Relaxed surfaces of ScTi2VC4 (Cmmm)

Miller indices refer to the conventional cell with roughly a = 6.2 Å, b = 8.7 Å, c = 3.1 Å. A slab's termination, or an adsorbate's site, needn't be the most stable one. Unless it was free, the lattice is the bulk crystal's, which may come from another functional.

A (201) slab (16 C, 4 Sc, 8 Ti and 4 V atoms), relaxed in RPBE:
32
Lattice="6.1989 0 0 -0.0015 6.1989 0 0 0 21.63" pbc="T T F"
Sc 1.535 1.536 7.441
C 6.098 6.1 7.416
C 3.148 3.148 7.546
C 6.111 3.151 7.522
C 3.15 6.112 7.522
Ti 4.626 1.548 7.631
Ti 1.547 4.627 7.631
V 4.64 4.641 7.728
Sc 0.016 0.016 9.736
Ti 3.087 0.016 9.734
C 4.592 1.603 9.722
Ti 0.015 3.087 9.734
V 3.065 3.065 9.735
C 1.602 4.593 9.722
C 4.602 4.603 9.651
C 1.612 1.613 9.776
C 3.059 0.07 11.908
V 1.596 1.597 11.895
Ti 4.646 1.575 11.896
C 3.049 3.049 11.854
C 0.069 3.059 11.908
Ti 1.574 4.646 11.896
Sc 4.645 4.646 11.894
C 0.059 0.059 11.979
V 0.021 0.021 13.902
Ti 3.114 0.035 13.999
Ti 0.035 3.114 13.999
C 1.513 1.514 14.084
C 4.749 1.511 14.108
C 1.51 4.749 14.108
Sc 3.126 3.127 14.188
C 4.76 4.761 14.214

A (201) slab with CO added as an adsorbate (17 C, 1 O, 4 Sc, 8 Ti and 4 V atoms), relaxed in RPBE with the first 16 atoms held:
34
Lattice="6.1989 0 0 -0.0015 6.1989 0 0 0 21.63" pbc="T T F"
Sc 1.535 1.536 6.191
C 6.098 6.1 6.166
C 3.148 3.148 6.296
C 6.111 3.151 6.272
C 3.15 6.112 6.272
Ti 4.626 1.548 6.381
Ti 1.547 4.627 6.381
V 4.64 4.641 6.478
C 4.602 4.603 8.401
Sc 0.016 0.016 8.486
Ti 3.087 0.016 8.484
C 1.612 1.613 8.526
C 4.592 1.603 8.472
Ti 0.015 3.087 8.484
V 3.065 3.065 8.485
C 1.602 4.593 8.472
V 1.599 1.599 10.583
Ti 4.638 1.579 10.637
C 3.056 3.057 10.628
Ti 1.578 4.638 10.637
C 0.062 0.062 10.731
C 3.064 0.063 10.668
C 0.062 3.064 10.668
Sc 4.645 4.646 10.656
V 0.11 0.11 12.62
Ti 3.029 0.069 12.723
Ti 0.068 3.029 12.723
C 4.764 1.506 12.844
C 1.505 4.765 12.844
C 1.503 1.504 12.85
Sc 3.082 3.083 12.922
C 4.736 4.737 13.209
C 4.762 4.764 14.531
O 4.776 4.778 15.718

A (201) slab with CO added as an adsorbate (17 C, 1 O, 4 Sc, 8 Ti and 4 V atoms), relaxed in RPBE with the first 16 atoms held:
34
Lattice="6.1989 0 0 -0.0015 6.1989 0 0 0 21.63" pbc="T T F"
Sc 1.535 1.536 6.191
C 6.098 6.1 6.166
C 3.148 3.148 6.296
C 6.111 3.151 6.272
C 3.15 6.112 6.272
Ti 4.626 1.548 6.381
Ti 1.547 4.627 6.381
V 4.64 4.641 6.478
C 4.602 4.603 8.401
Sc 0.016 0.016 8.486
Ti 3.087 0.016 8.484
C 1.612 1.613 8.526
C 4.592 1.603 8.472
Ti 0.015 3.087 8.484
V 3.065 3.065 8.485
C 1.602 4.593 8.472
V 1.595 1.597 10.637
Ti 4.633 1.582 10.604
C 3.045 3.063 10.631
Ti 1.582 4.638 10.596
Sc 4.647 4.646 10.642
C 0.06 0.057 10.742
C 3.054 0.059 10.676
C 0.075 3.065 10.673
V 6.142 0.093 12.64
Ti 3.193 0.074 12.74
Ti 0.008 3.032 12.731
C 1.501 1.52 12.843
C 4.75 1.51 12.842
Sc 3.162 3.095 12.932
C 4.754 4.791 12.95
C 1.521 4.739 13.129
C 1.485 4.754 14.453
O 1.469 4.753 15.641
